Relaxed structures from a DFT study of gaseous TiH2Cl2; name: dichlorodihydridotitanium

They can include metastable forms and fragments. An ion may have rearranged or come apart. Learned potentials proposed many of the starting structures.

The neutral form of TiH2Cl2 (2 Cl, 2 H and 1 Ti atoms, singlet), relaxed in ωB97X-D3(BJ):
5
pbc="F F F"
Ti -0.017 0.027 0.004
H -0.178 1.28 -1.086
H -0.957 0.428 1.323
Cl 2.044 0 0.66
Cl -0.892 -1.734 -0.9

The cation of TiH2Cl2 (2 Cl, 2 H and 1 Ti atoms, charge +1, doublet), relaxed in ωB97X-D3(BJ):
5
pbc="F F F"
Ti -0.157 -0.333 -0.594
H -0.028 1.569 0.21
H 0.185 1.129 0.801
Cl 1.83 -1.084 -0.734
Cl -1.831 -1.281 0.318

The anion of TiH2Cl2 (2 Cl, 2 H and 1 Ti atoms, charge -1, doublet), relaxed in ωB97X-D3(BJ):
5
pbc="F F F"
Ti -0.009 0.016 0.003
H -0.156 1.308 -1.175
H -0.978 0.42 1.409
Cl 2.179 0.064 0.721
Cl -1.036 -1.809 -0.958
